Relaxed structures from a DFT study of these cases:
- an O vacancy with added NH near the interface of amorphous Al2O3 on bixbyite In2O3(001)
- an O vacancy near the interface of amorphous Al2O3 on bixbyite In2O3(001)

They can include metastable forms and reference structures, such as a clean host or a free molecule. Learned potentials proposed many of the starting structures, and made any amorphous part.

A periodic cell (Al44HIn48NO137, charge +1, net moment 1 μB), relaxed in HSE06:
231
Lattice="10.1571 0 0 0 10.1571 0 0 0 26.5713" pbc="T T T"
O 9.61 3.253 0.002
O 6.45 4.016 0.171
O 1.975 4.493 0.292
O 3.89 9.512 0.371
In 2.704 7.808 0.968
In 7.889 2.715 1.125
In 0.106 4.966 1.112
In 0.231 9.866 1.083
In 7.634 7.783 1.16
In 5.315 0.597 1.253
In 2.729 2.79 1.27
In 5.386 5.457 1.298
O 9.333 1.268 2.106
O 6.333 9.117 2.139
O 1.22 6.451 2.15
O 4.211 4.065 2.25
O 4.029 6.817 2.345
O 1.733 9.196 2.421
O 8.754 4.153 2.491
O 6.823 6.372 2.542
O 9.097 8.691 2.483
O 3.688 1.357 2.563
O 6.518 1.755 2.636
O 1.388 3.652 2.701
In 7.844 0.15 3.329
In 2.673 5.267 3.325
In 9.994 2.693 3.691
In 0.501 7.782 3.652
In 5.541 7.792 3.676
In 4.938 2.702 3.771
In 2.684 0.176 4.001
In 7.814 5.249 4.07
O 1.368 1.721 4.841
O 6.462 3.708 4.831
O 9.129 6.831 4.807
O 4.026 8.752 4.766
O 8.764 1.295 4.872
O 3.679 4.161 4.918
O 1.749 6.382 4.885
O 6.811 9.216 4.857
O 6.339 6.465 5.241
O 1.273 9.132 5.212
O 4.117 1.36 5.284
O 9.225 4.057 5.265
In 0.175 0.518 6.218
In 2.705 2.73 6.223
In 7.796 2.721 6.226
In 5.238 4.926 6.236
In 0.178 5.611 6.219
In 2.69 7.802 6.213
In 7.775 7.805 6.204
In 5.249 9.993 6.203
O 6.358 1.389 7.177
O 1.29 4.077 7.205
O 4.114 6.464 7.197
O 9.204 9.145 7.176
O 3.663 9.229 7.549
O 1.736 1.31 7.586
O 9.137 1.749 7.632
O 6.811 4.149 7.557
O 8.752 6.391 7.55
O 1.357 6.842 7.65
O 6.43 8.781 7.618
O 4.041 3.691 7.677
In 7.775 0.195 8.379
In 2.701 5.269 8.422
In 0.517 2.73 8.743
In 4.882 7.82 8.73
In 9.969 7.813 8.747
In 5.589 2.73 8.761
In 2.704 0.198 9.096
In 7.782 5.278 9.074
O 9.133 3.695 9.842
O 6.428 6.861 9.826
O 6.815 1.307 9.922
O 4.04 1.756 9.936
O 1.348 8.796 9.883
O 8.738 9.251 9.928
O 1.73 4.154 9.977
O 3.651 6.415 9.956
O 6.379 4.101 10.298
O 9.2 6.471 10.318
O 4.117 9.178 10.32
O 1.272 1.395 10.351
In 7.8 2.748 11.245
In 7.74 7.831 11.247
In 5.23 0.546 11.299
In 2.692 2.718 11.327
In 0.16 4.913 11.265
In 5.25 5.646 11.253
In 2.697 7.85 11.277
In 0.142 10.03 11.275
O 4.143 4.077 12.165
O 1.255 6.46 12.299
O 6.308 9.162 12.302
O 9.221 1.424 12.38
O 6.452 1.791 12.581
O 8.77 4.166 12.578
O 6.771 6.446 12.577
O 9.11 8.809 12.611
O 4.03 6.927 12.686
O 1.682 9.211 12.663
O 3.628 1.355 12.847
O 1.383 3.686 12.758
In 7.749 0.181 13.384
In 2.754 5.313 13.361
In 4.959 2.761 13.781
In 0.412 7.752 13.754
In 10.012 2.765 13.895
In 5.509 7.838 13.915
In 7.84 5.371 14.04
In 2.547 0.11 14.24
O 3.915 4.38 14.834
O 8.877 7.031 14.757
N 6.593 3.65 14.941
O 4.157 9.126 14.971
O 1.038 1.391 15.071
O 7.024 9.137 15.055
O 5.782 1.318 15.232
H 7.374 3.065 15.211
O 9.233 4.176 15.245
O 2.007 6.267 15.189
O 8.695 0.927 15.255
O 6.155 6.258 15.261
O 1.092 8.853 15.47
Al 7.989 7.969 15.957
Al 10.148 0.103 16.091
Al 4.671 0.21 16.114
Al 7.176 0.686 16.169
Al 5.846 4.791 16.22
Al 2.946 4.908 16.229
O 3.282 1.196 16.329
O 1.503 3.839 16.336
Al 1.528 7.301 16.62
Al 1.828 2.074 16.745
Al 10.098 4.742 16.653
O 9.077 9.033 16.94
O 10.128 6.467 17.126
O 4.498 4.135 17.195
O 5.933 10.031 17.329
O 7.308 4.843 17.35
O 7.083 7.546 17.401
O 0.619 0.985 17.543
O 2.719 6.12 17.544
O 7.373 1.866 17.577
O 1.358 8.366 18.116
O 9.616 3.84 18.176
Al 7.861 3.403 18.28
O 2.32 2.792 18.449
Al 7.507 6.217 18.448
Al 9.748 8.103 18.398
Al 4.054 3.172 18.608
Al 5.887 8.257 18.577
O 4.198 8.484 18.567
Al 6.486 0.833 18.816
Al 0.714 0.615 19.297
O 4.908 1.742 19.334
Al 0.873 3.518 19.267
Al 2.808 5.807 19.253
Al 2.677 8.678 19.272
O 6.105 6.584 19.418
O 8.834 6.892 19.47
O 6.759 9.398 19.608
O 9.653 9.486 19.634
O 6.861 3.863 19.67
O 2.385 0.194 19.825
O 3.995 4.53 19.761
O 1.408 5 19.99
O 7.675 1.403 20.132
O 0.221 2.127 20.142
O 2.459 7.22 20.304
Al 5.955 5.382 20.713
Al 8.185 9.815 20.709
Al 3.923 0.974 20.803
Al 6.53 2.576 20.97
Al 8.582 6.786 21.29
Al 9.26 2.222 21.581
O 3.152 2.474 21.572
Al 3.831 4.253 21.583
O 4.507 6.125 21.567
O 5.542 1.228 21.739
O 7.388 5.625 21.741
Al 1.657 6.199 21.657
O 5.537 3.896 21.802
O 7.851 8.354 21.819
O 3.782 9.475 21.801
O 9.187 0.498 22.043
O 10.074 6.178 22.044
O 7.792 2.932 22.151
Al 4.033 7.676 22.24
O 0.14 3.377 22.472
O 2.384 4.695 22.475
Al 1.811 2.845 22.775
O 2.404 7.376 22.862
O 1.517 0.97 22.953
Al 7.009 4.226 23.139
Al 2.968 10.148 23.219
Al 0.035 0.085 23.43
Al 10.018 4.949 23.41
Al 6.944 8.329 23.398
Al 5.746 1.205 23.489
O 5.23 7.792 23.584
O 0.141 8.585 23.983
O 6.931 10.059 23.999
O 4.132 0.932 24.141
O 6.188 2.745 24.186
O 8.493 4.699 24.194
O 6.183 5.408 24.188
O 7.979 7.422 24.467
O 1.652 3.219 24.552
O 0.918 5.884 24.56
Al 1.784 7.718 24.563
O 2.523 9.364 24.679
O 9.525 1.087 24.792
Al 4.871 6.376 24.899
O 4.11 4.593 25.2
Al 2.344 4.907 25.216
Al 7.538 5.843 25.271
Al 7.958 0.39 25.391
Al 9.479 7.817 25.427
O 3.163 6.816 25.487
Al 0.5 2.301 25.575
Al 5.271 3.295 25.582
Al 3.251 0.499 25.762
O 6.053 6.728 26.311
O 0.91 8.099 26.349
O 8.646 9.189 26.333
O 4.234 2.037 26.445
O 1.618 1.215 26.527
O 6.974 1.193 26.54
O 8.825 6.375 26.562

A periodic cell (Al44HIn48NO137, charge +1, net moment 1 μB), relaxed in HSE06:
231
Lattice="10.1571 0 0 0 10.1571 0 0 0 26.5713" pbc="T T T"
O 6.45 4.019 0.156
O 1.97 4.492 0.286
O 3.888 9.51 0.366
In 2.7 7.805 0.961
In 7.888 2.715 1.114
In 0.103 4.968 1.103
In 0.23 9.862 1.076
In 5.314 0.596 1.246
In 7.632 7.78 1.155
In 2.729 2.79 1.264
In 5.385 5.456 1.29
O 9.333 1.266 2.097
O 1.219 6.449 2.147
O 6.334 9.117 2.135
O 4.213 4.064 2.243
O 4.029 6.817 2.34
O 1.734 9.194 2.417
O 8.756 4.151 2.484
O 6.823 6.369 2.535
O 9.097 8.688 2.479
O 3.691 1.358 2.558
O 6.521 1.755 2.628
O 1.392 3.652 2.697
In 7.846 0.15 3.323
In 2.676 5.267 3.32
In 0.506 7.783 3.649
In 9.998 2.691 3.684
In 5.544 7.791 3.671
In 4.945 2.703 3.764
In 2.69 0.175 3.995
In 7.821 5.248 4.064
O 1.376 1.721 4.834
O 6.47 3.707 4.828
O 9.137 6.829 4.806
O 4.033 8.752 4.764
O 8.771 1.294 4.864
O 3.688 4.165 4.91
O 1.757 6.384 4.884
O 6.817 9.215 4.856
O 6.348 6.465 5.235
O 1.281 9.132 5.209
O 4.127 1.36 5.277
O 9.233 4.058 5.261
In 0.184 0.518 6.211
In 2.717 2.732 6.213
In 7.807 2.721 6.222
In 5.248 4.928 6.23
In 0.188 5.611 6.218
In 2.7 7.804 6.214
In 7.783 7.805 6.2
In 5.258 9.994 6.202
O 6.372 1.388 7.169
O 1.308 4.08 7.197
O 4.131 6.47 7.198
O 9.213 9.144 7.173
O 3.678 9.23 7.549
O 1.754 1.31 7.577
O 9.154 1.745 7.622
O 6.824 4.155 7.556
O 8.76 6.395 7.552
O 6.442 8.776 7.623
O 4.057 3.694 7.668
O 1.365 6.843 7.651
In 7.791 0.192 8.376
In 2.724 5.275 8.415
In 0.541 2.725 8.732
In 4.897 7.824 8.742
In 9.974 7.817 8.747
In 5.61 2.743 8.755
In 2.722 0.208 9.094
In 7.793 5.283 9.078
O 9.159 3.702 9.804
O 6.839 1.321 9.902
O 4.065 1.772 9.93
O 6.441 6.866 9.87
O 1.36 8.801 9.874
O 8.749 9.252 9.938
O 1.763 4.154 9.965
O 3.67 6.421 9.958
O 6.403 4.112 10.313
O 9.206 6.476 10.325
O 4.128 9.195 10.319
O 1.302 1.401 10.352
In 7.845 2.743 11.219
In 0.207 4.922 11.229
In 5.255 0.569 11.287
In 2.733 2.733 11.331
In 5.27 5.659 11.287
In 7.756 7.826 11.279
In 2.704 7.863 11.269
In 0.164 10.025 11.275
O 4.159 4.106 12.189
O 1.265 6.471 12.287
O 6.324 9.181 12.274
O 9.265 1.415 12.38
O 8.852 4.154 12.51
O 6.513 1.78 12.556
O 9.13 8.795 12.627
O 6.745 6.486 12.698
O 4.029 6.96 12.681
O 1.689 9.218 12.666
O 1.44 3.698 12.758
O 3.674 1.396 12.853
In 7.774 0.185 13.377
In 2.762 5.344 13.37
In 5.064 2.795 13.781
In 0.421 7.727 13.775
In 10.071 2.764 13.868
In 5.474 7.932 13.889
In 7.923 5.28 13.997
In 2.545 0.16 14.214
N 6.567 3.894 14.771
O 8.826 6.991 14.765
O 3.968 4.543 14.872
O 7.021 9.095 15.009
O 4.109 9.158 14.955
O 1.042 1.394 15.083
H 7.238 3.207 15.09
O 5.762 1.289 15.216
O 9.349 4.163 15.21
O 1.921 6.282 15.182
O 8.685 0.886 15.264
O 1.048 8.855 15.479
O 5.438 6.414 15.596
Al 8.047 8.021 15.947
Al 10.14 0.109 16.105
Al 4.653 0.22 16.104
Al 7.146 0.72 16.153
Al 5.729 4.707 16.178
Al 2.951 4.945 16.26
O 3.275 1.201 16.374
O 1.547 3.845 16.371
Al 10.137 4.75 16.635
Al 1.507 7.322 16.623
Al 1.825 2.077 16.774
O 9.063 9.039 16.983
O 10.113 6.476 17.133
O 4.433 4.038 17.198
O 7.238 4.817 17.282
O 7.004 7.473 17.25
O 5.929 10.004 17.305
O 0.597 0.99 17.552
O 7.346 1.86 17.569
O 2.706 6.149 17.551
O 1.348 8.379 18.119
Al 7.83 3.41 18.233
O 9.589 3.855 18.151
Al 7.471 6.197 18.369
Al 9.749 8.098 18.419
O 2.271 2.758 18.496
Al 5.864 8.249 18.502
Al 4.006 3.124 18.627
O 4.184 8.512 18.573
Al 6.474 0.805 18.804
Al 0.702 0.625 19.308
O 4.891 1.71 19.337
Al 0.828 3.524 19.268
Al 2.794 5.806 19.254
O 6.078 6.571 19.347
Al 2.664 8.685 19.278
O 8.777 6.894 19.425
O 6.79 9.35 19.542
O 6.848 3.855 19.641
O 9.661 9.475 19.654
O 2.366 0.195 19.841
O 3.972 4.515 19.75
O 1.381 5.008 19.978
O 7.636 1.369 20.127
O 0.177 2.133 20.143
O 2.441 7.221 20.301
Al 5.938 5.375 20.662
Al 8.172 9.804 20.696
Al 3.911 0.962 20.808
Al 6.516 2.565 20.95
Al 8.553 6.783 21.257
O 4.499 6.127 21.533
Al 9.249 2.22 21.596
O 3.144 2.47 21.572
Al 3.82 4.251 21.573
O 5.529 1.221 21.738
O 7.361 5.625 21.706
Al 1.638 6.202 21.651
O 5.526 3.893 21.777
O 7.83 8.35 21.806
O 3.771 9.468 21.799
O 9.168 0.495 22.045
O 10.049 6.182 22.022
O 7.777 2.937 22.128
Al 4.023 7.669 22.227
O 0.131 3.375 22.481
O 2.372 4.696 22.462
Al 1.805 2.843 22.774
O 1.507 0.964 22.947
O 2.395 7.371 22.857
Al 6.987 4.232 23.112
Al 2.958 10.141 23.218
Al 0.025 0.079 23.424
Al 9.997 4.955 23.395
Al 6.93 8.325 23.39
Al 5.736 1.202 23.485
O 5.216 7.787 23.575
O 0.132 8.579 23.977
O 6.92 10.055 23.995
O 4.123 0.925 24.139
O 6.175 2.746 24.172
O 8.472 4.702 24.173
O 6.167 5.41 24.171
O 0.907 5.876 24.547
O 7.967 7.42 24.46
O 1.659 3.209 24.551
Al 1.774 7.714 24.558
O 2.511 9.361 24.679
O 9.52 1.082 24.789
Al 4.858 6.375 24.891
O 4.103 4.592 25.194
Al 2.335 4.901 25.207
Al 7.522 5.839 25.259
Al 7.952 0.385 25.385
Al 9.468 7.813 25.42
O 3.152 6.814 25.482
Al 0.498 2.296 25.568
Al 5.266 3.296 25.572
Al 3.245 0.497 25.759
O 6.043 6.726 26.301
O 0.9 8.092 26.345
O 8.638 9.185 26.328
O 4.231 2.036 26.439
O 1.614 1.212 26.525
O 6.971 1.194 26.532
O 9.607 3.255 26.561
O 8.816 6.37 26.552

A periodic cell (Al44HIn48NO137), relaxed in HSE06:
231
Lattice="10.1571 0 0 0 10.1571 0 0 0 26.5713" pbc="T T T"
O 9.598 3.242 0.003
O 6.435 4.004 0.172
O 1.961 4.478 0.287
O 3.882 9.505 0.37
In 2.697 7.795 0.962
In 7.88 2.704 1.124
In 0.098 4.958 1.108
In 0.225 9.851 1.078
In 7.625 7.773 1.159
In 5.308 0.588 1.252
In 2.724 2.78 1.267
In 5.379 5.449 1.298
O 9.332 1.255 2.102
O 1.218 6.438 2.149
O 6.328 9.108 2.14
O 4.207 4.054 2.249
O 4.026 6.809 2.346
O 1.732 9.186 2.419
O 8.753 4.14 2.49
O 6.822 6.358 2.541
O 9.095 8.678 2.482
O 3.687 1.35 2.563
O 6.517 1.743 2.636
O 1.389 3.642 2.701
In 7.847 0.139 3.33
In 2.675 5.256 3.329
In 9.999 2.679 3.693
In 0.508 7.773 3.654
In 5.547 7.779 3.681
In 4.944 2.694 3.774
In 2.693 0.163 4.003
In 7.823 5.238 4.074
O 1.381 1.711 4.841
O 6.475 3.694 4.832
O 9.14 6.817 4.803
O 4.035 8.741 4.766
O 8.776 1.283 4.868
O 3.691 4.152 4.917
O 1.759 6.375 4.886
O 6.821 9.2 4.856
O 6.352 6.452 5.24
O 1.287 9.121 5.212
O 4.13 1.347 5.281
O 9.24 4.046 5.264
In 0.194 0.508 6.224
In 2.724 2.719 6.229
In 7.816 2.71 6.235
In 5.256 4.911 6.245
In 0.194 5.597 6.23
In 2.706 7.792 6.224
In 7.792 7.791 6.209
In 5.265 9.983 6.211
O 6.381 1.377 7.17
O 1.316 4.066 7.209
O 4.133 6.452 7.195
O 9.225 9.129 7.168
O 8.772 6.378 7.544
O 3.687 9.218 7.549
O 1.767 1.296 7.586
O 9.17 1.734 7.627
O 6.835 4.14 7.558
O 6.45 8.769 7.615
O 4.068 3.675 7.676
O 1.377 6.827 7.652
In 7.804 0.177 8.383
In 2.731 5.256 8.435
In 4.911 7.802 8.743
In 0.558 2.71 8.761
In 5.621 2.723 8.775
In 9.992 7.803 8.756
In 2.742 0.201 9.111
In 7.809 5.267 9.087
O 9.171 3.688 9.81
O 6.462 6.843 9.822
O 6.853 1.301 9.901
O 1.384 8.792 9.871
O 8.771 9.234 9.926
O 4.08 1.76 9.958
O 1.778 4.132 9.987
O 3.688 6.398 9.958
O 6.405 4.082 10.311
O 9.239 6.454 10.306
O 4.151 9.175 10.309
O 1.328 1.389 10.365
In 7.869 2.731 11.239
In 5.279 0.529 11.301
In 0.219 4.908 11.269
In 5.285 5.631 11.293
In 7.779 7.802 11.268
In 2.722 7.851 11.281
In 0.19 10.01 11.291
In 2.748 2.719 11.386
O 4.174 4.087 12.263
O 1.298 6.465 12.276
O 6.348 9.142 12.286
O 9.288 1.405 12.366
O 6.544 1.734 12.547
O 8.856 4.143 12.531
O 6.801 6.426 12.573
O 9.161 8.781 12.607
O 4.059 6.959 12.668
O 1.719 9.208 12.671
O 1.457 3.699 12.802
O 3.706 1.368 12.876
In 7.814 0.152 13.387
In 2.782 5.366 13.41
In 5.134 2.724 13.792
In 0.441 7.707 13.805
In 10.044 2.756 13.903
In 5.514 7.872 13.913
In 7.888 5.314 14.032
In 2.566 0.12 14.254
O 8.882 7.005 14.74
N 6.555 3.865 14.773
O 4.095 4.923 14.959
O 4.139 9.119 14.992
O 7.04 9.169 15.041
O 1.077 1.405 15.074
O 8.722 0.955 15.229
O 5.794 1.266 15.246
H 7.189 3.18 15.161
O 9.336 4.173 15.226
O 1.828 6.314 15.173
O 6.302 6.579 15.39
O 1.103 8.892 15.484
Al 7.813 7.833 15.91
Al 5.737 4.941 16.025
Al 10.126 0.094 16.086
Al 4.686 0.207 16.123
Al 7.202 0.638 16.152
O 1.583 3.866 16.335
Al 2.976 4.984 16.299
O 3.306 1.206 16.37
Al 10.148 4.776 16.622
Al 1.464 7.358 16.629
Al 1.84 2.078 16.747
O 9.026 9.023 16.869
O 4.479 4.154 17.183
O 10.101 6.487 17.16
O 7.238 4.884 17.294
O 5.933 10.008 17.356
O 0.605 0.995 17.529
O 7.148 7.617 17.539
O 7.38 1.853 17.569
O 2.688 6.203 17.557
O 9.607 3.853 18.129
O 1.286 8.403 18.14
Al 7.822 3.446 18.18
Al 9.64 8.089 18.347
O 2.307 2.792 18.461
Al 7.446 6.187 18.473
Al 4.047 3.185 18.581
Al 5.864 8.284 18.613
O 4.168 8.498 18.601
Al 6.488 0.843 18.809
Al 0.84 3.512 19.242
Al 0.669 0.593 19.27
O 4.911 1.769 19.344
Al 2.782 5.817 19.253
Al 2.629 8.68 19.27
O 6.049 6.592 19.448
O 8.798 6.852 19.495
O 6.87 3.881 19.641
O 9.578 9.484 19.608
O 6.686 9.431 19.677
O 2.346 0.193 19.837
O 3.97 4.537 19.757
O 1.384 4.995 19.983
O 7.673 1.409 20.149
O 0.194 2.118 20.12
O 2.432 7.22 20.316
Al 5.915 5.379 20.718
Al 8.148 9.806 20.715
Al 3.9 0.971 20.786
Al 6.5 2.581 20.938
Al 8.552 6.765 21.288
Al 9.201 2.207 21.529
O 3.123 2.463 21.574
Al 3.792 4.242 21.573
O 4.465 6.104 21.593
Al 1.621 6.186 21.646
O 5.513 1.229 21.734
O 5.504 3.886 21.784
O 7.345 5.621 21.762
O 7.833 8.339 21.83
O 3.759 9.467 21.806
O 9.161 0.49 22.043
O 7.753 2.928 22.142
O 10.043 6.161 22.053
Al 3.996 7.668 22.233
O 0.096 3.351 22.456
O 2.341 4.681 22.473
Al 1.768 2.831 22.755
O 2.372 7.361 22.865
O 1.495 0.96 22.965
Al 6.986 4.222 23.126
Al 2.951 10.146 23.218
Al 0.009 0.081 23.423
Al 9.999 4.923 23.404
Al 6.919 8.314 23.395
Al 5.728 1.202 23.476
O 5.204 7.777 23.584
O 0.121 8.583 23.988
O 6.905 10.047 24
O 4.117 0.925 24.144
O 6.17 2.735 24.186
O 8.473 4.687 24.194
O 6.16 5.388 24.199
O 1.613 3.216 24.54
O 7.954 7.412 24.473
O 0.889 5.875 24.568
Al 1.765 7.711 24.559
O 2.513 9.352 24.678
O 9.503 1.074 24.798
Al 4.849 6.368 24.892
O 4.083 4.582 25.193
Al 2.316 4.892 25.205
Al 7.522 5.829 25.268
Al 7.938 0.374 25.388
Al 9.461 7.803 25.422
O 3.144 6.81 25.492
Al 0.481 2.287 25.569
Al 5.255 3.294 25.574
Al 3.242 0.489 25.758
O 6.034 6.719 26.312
O 8.627 9.175 26.333
O 4.224 2.03 26.445
O 0.892 8.092 26.354
O 1.609 1.208 26.521
O 6.966 1.179 26.546
O 8.811 6.361 26.563

A periodic cell (Al44HIn48NO137), relaxed in HSE06:
231
Lattice="10.1571 0 0 0 10.1571 0 0 0 26.5713" pbc="T T T"
O 9.583 3.227 -0.002
O 6.444 3.995 0.174
O 1.945 4.495 0.26
O 3.87 9.491 0.364
In 2.678 7.783 0.955
In 7.869 2.691 1.124
In 0.085 4.953 1.088
In 0.21 9.842 1.079
In 2.71 2.794 1.245
In 7.611 7.761 1.15
In 5.29 0.578 1.252
In 5.354 5.439 1.273
O 9.31 1.245 2.104
O 1.194 6.434 2.144
O 6.313 9.098 2.134
O 4.189 4.05 2.244
O 4.005 6.799 2.332
O 1.713 9.174 2.417
O 8.738 4.136 2.485
O 6.795 6.349 2.529
O 9.074 8.669 2.478
O 3.662 1.347 2.555
O 6.495 1.734 2.633
O 1.369 3.636 2.685
In 7.823 0.13 3.33
In 2.65 5.25 3.321
In 9.976 2.679 3.687
In 0.481 7.764 3.652
In 5.52 7.771 3.671
In 4.912 2.686 3.768
In 2.662 0.161 3.996
In 7.792 5.231 4.064
O 1.347 1.707 4.838
O 6.439 3.689 4.828
O 9.106 6.813 4.805
O 4.005 8.733 4.758
O 8.744 1.28 4.869
O 3.656 4.143 4.913
O 1.727 6.366 4.881
O 6.788 9.196 4.855
O 6.319 6.445 5.235
O 1.252 9.118 5.207
O 4.095 1.341 5.28
O 9.203 4.041 5.26
In 0.154 0.503 6.224
In 2.684 2.712 6.229
In 7.775 2.704 6.23
In 5.217 4.908 6.242
In 0.155 5.594 6.224
In 2.67 7.785 6.216
In 7.753 7.786 6.211
In 5.226 9.973 6.209
O 6.339 1.37 7.177
O 1.268 4.058 7.204
O 4.093 6.447 7.196
O 9.18 9.129 7.172
O 3.64 9.212 7.543
O 1.714 1.292 7.586
O 9.117 1.736 7.636
O 6.795 4.132 7.556
O 8.73 6.371 7.553
O 1.333 6.826 7.644
O 6.406 8.761 7.62
O 4.024 3.674 7.674
In 7.752 0.177 8.394
In 2.679 5.254 8.434
In 4.859 7.802 8.749
In 0.497 2.715 8.762
In 5.569 2.714 8.774
In 9.949 7.795 8.759
In 2.676 0.176 9.106
In 7.764 5.256 9.09
O 6.408 6.831 9.83
O 6.789 1.296 9.927
O 4.015 1.741 9.932
O 9.111 3.672 9.87
O 1.325 8.772 9.888
O 8.725 9.229 9.922
O 1.701 4.141 9.975
O 3.632 6.398 9.958
O 6.366 4.076 10.299
O 9.187 6.444 10.322
O 4.083 9.166 10.311
O 1.253 1.377 10.352
In 5.193 0.546 11.321
In 2.679 2.703 11.34
In 7.777 2.716 11.27
In 0.126 4.89 11.3
In 5.246 5.613 11.283
In 2.682 7.833 11.294
In 7.719 7.816 11.256
In 0.12 10.018 11.299
O 4.122 4.053 12.165
O 6.282 9.149 12.217
O 1.227 6.446 12.343
O 9.176 1.391 12.386
O 6.419 1.802 12.624
O 8.718 4.139 12.646
O 6.805 6.405 12.589
O 9.1 8.782 12.615
O 1.337 3.667 12.727
O 4.025 6.885 12.675
O 1.688 9.211 12.657
O 3.611 1.317 12.85
In 7.677 0.127 13.418
In 2.722 5.286 13.375
In 0.419 7.787 13.785
In 4.885 2.711 13.896
In 9.998 2.756 13.922
In 5.503 7.767 13.924
H 7.206 3.377 14.083
In 7.927 5.451 14.141
In 2.56 0.077 14.292
O 3.759 4.242 14.804
O 8.96 7.065 14.887
O 6.987 8.95 14.864
N 6.729 3.491 14.971
O 4.127 9.011 15.013
O 1.054 1.435 15.083
O 5.771 1.148 15.218
O 8.679 1.079 15.219
O 6.128 6.177 15.236
O 9.391 4.252 15.283
O 2.131 6.299 15.25
O 1.104 8.928 15.441
Al 7.219 1.881 15.824
Al 8.003 8.112 15.969
Al 4.74 0.088 16.122
Al 10.142 0.178 16.101
Al 6.062 4.736 16.186
O 3.323 1.143 16.259
Al 3.049 4.936 16.279
O 1.599 3.874 16.441
Al 1.915 2.093 16.731
Al 0.061 4.789 16.72
Al 1.676 7.305 16.673
O 9.144 9.074 16.95
O 4.67 4.087 17.085
O 0.117 6.513 17.212
O 7.468 4.869 17.371
O 7.07 7.607 17.366
O 0.64 1.079 17.537
O 7.296 2.029 17.579
O 2.861 6.122 17.636
O 5.558 9.877 17.615
O 1.473 8.502 18.03
O 9.762 3.93 18.303
Al 7.995 3.468 18.394
Al 7.595 6.31 18.393
Al 9.873 8.13 18.37
O 2.475 2.772 18.462
Al 4.197 3.209 18.538
Al 5.859 8.28 18.597
Al 6.504 0.798 18.746
O 4.146 7.984 18.997
Al 0.765 0.697 19.273
Al 1.105 3.58 19.336
O 5.016 1.816 19.385
Al 3.362 6.216 19.395
O 6.218 6.582 19.398
O 8.901 6.945 19.45
Al 2.604 8.708 19.365
O 4.301 4.567 19.642
O 6.826 9.393 19.613
O 9.753 9.528 19.62
O 6.944 3.898 19.715
O 2.464 0.261 19.77
O 7.719 1.429 20.065
O 0.305 2.19 20.157
O 1.895 4.869 20.242
O 2.109 7.316 20.305
Al 5.948 5.304 20.59
Al 8.249 9.824 20.668
Al 3.93 1.021 20.777
Al 6.49 2.565 20.919
O 4.286 6.255 21.213
Al 8.57 6.775 21.253
Al 3.686 4.244 21.403
Al 9.258 2.261 21.55
O 3.099 2.48 21.51
Al 1.672 6.157 21.641
O 5.53 1.229 21.741
O 7.311 5.671 21.733
O 5.448 3.944 21.78
O 7.908 8.364 21.805
O 3.742 9.496 21.782
O 9.189 0.534 22.021
O 10.06 6.112 21.997
O 7.758 2.945 22.111
Al 3.993 7.715 22.195
O 0.145 3.385 22.491
O 2.49 4.674 22.679
Al 1.824 2.861 22.808
O 2.408 7.348 22.868
O 1.506 0.978 22.956
Al 6.946 4.243 23.085
Al 2.948 0.001 23.211
Al 6.948 8.305 23.343
Al 0.018 0.088 23.41
Al 9.974 4.952 23.397
Al 5.736 1.199 23.483
O 5.23 7.735 23.484
O 0.126 8.584 23.967
O 6.907 10.032 23.983
O 4.12 0.924 24.135
O 6.166 2.74 24.175
O 8.444 4.694 24.164
O 6.137 5.394 24.18
O 7.958 7.407 24.446
Al 1.769 7.708 24.545
O 1.644 3.163 24.589
O 0.87 5.879 24.559
O 2.51 9.357 24.665
O 9.498 1.063 24.789
Al 4.837 6.355 24.899
Al 2.325 4.868 25.152
Al 7.507 5.831 25.246
O 4.106 4.591 25.292
Al 7.933 0.358 25.381
Al 9.463 7.794 25.406
O 3.146 6.82 25.466
Al 0.472 2.265 25.582
Al 5.265 3.278 25.584
Al 3.232 0.483 25.758
O 6.032 6.723 26.297
O 0.889 8.087 26.338
O 8.624 9.161 26.323
O 4.217 2.015 26.442
O 1.593 1.184 26.536
O 6.952 1.167 26.531
O 8.799 6.357 26.545
